Relaxed crystal structures

KLi2Sb (Pmmn), relaxed in r2SCAN+rVV10:
{"group": "Pmmn", "origin": 2, "cell": {"a": 4.756, "b": 7.088, "c": 6.414}, "sites": [["K", "2a", 0.25, 0.25, 0.1116], ["Li", "4e", 0.25, 0.0522, 0.6041], ["Sb", "2b", 0.25, 0.75, 0.3253]]}

Li2BaPb (Pmmn), relaxed in r2SCAN+rVV10:
{"group": "Pmmn", "origin": 2, "cell": {"a": 4.953, "b": 7.198, "c": 6.436}, "sites": [["Ba", "2a", 0.25, 0.25, 0.1132], ["Li", "4e", 0.25, 0.0477, 0.6005], ["Pb", "2b", 0.25, 0.75, 0.3004]]}

Li2CaPb (Fm-3m), relaxed in r2SCAN+rVV10:
{"group": "Fm-3m", "cell": {"a": 6.963}, "sites": [["Pb", "4a", 0, 0, 0], ["Ca", "4b", 0.5, 0.5, 0.5], ["Li", "8c", 0.25, 0.25, 0.25]]}

Li2AuSb (P63/mmc), relaxed in r2SCAN+rVV10:
{"group": "P6_3/mmc", "cell": {"a": 4.645, "c": 8.42}, "sites": [["Au", "2b", 0, 0, 0.25], ["Sb", "2c", "1/3", "2/3", 0.25], ["Li", "4f", "1/3", "2/3", 0.5882]]}

Li2GaBi (Fm-3m), relaxed in r2SCAN+rVV10:
{"group": "Fm-3m", "cell": {"a": 6.806}, "sites": [["Bi", "4a", 0, 0, 0], ["Ga", "4b", 0.5, 0.5, 0.5], ["Li", "8c", 0.25, 0.25, 0.25]]}

Li2PbGe (Fm-3m), relaxed in r2SCAN+rVV10:
{"group": "Fm-3m", "cell": {"a": 6.663}, "sites": [["Ge", "4a", 0, 0, 0], ["Pb", "4b", 0.5, 0.5, 0.5], ["Li", "8c", 0.25, 0.25, 0.25]]}

Li2PtTe (P63/mmc), relaxed in r2SCAN+rVV10:
{"group": "P6_3/mmc", "cell": {"a": 4.53, "c": 8.302}, "sites": [["Pt", "2b", 0, 0, 0.25], ["Te", "2c", "1/3", "2/3", 0.25], ["Li", "4f", "1/3", "2/3", 0.5907]]}

Li2InAs (Fm-3m), relaxed in r2SCAN+rVV10:
{"group": "Fm-3m", "cell": {"a": 6.603}, "sites": [["As", "4a", 0, 0, 0], ["In", "4b", 0.5, 0.5, 0.5], ["Li", "8c", 0.25, 0.25, 0.25]]}
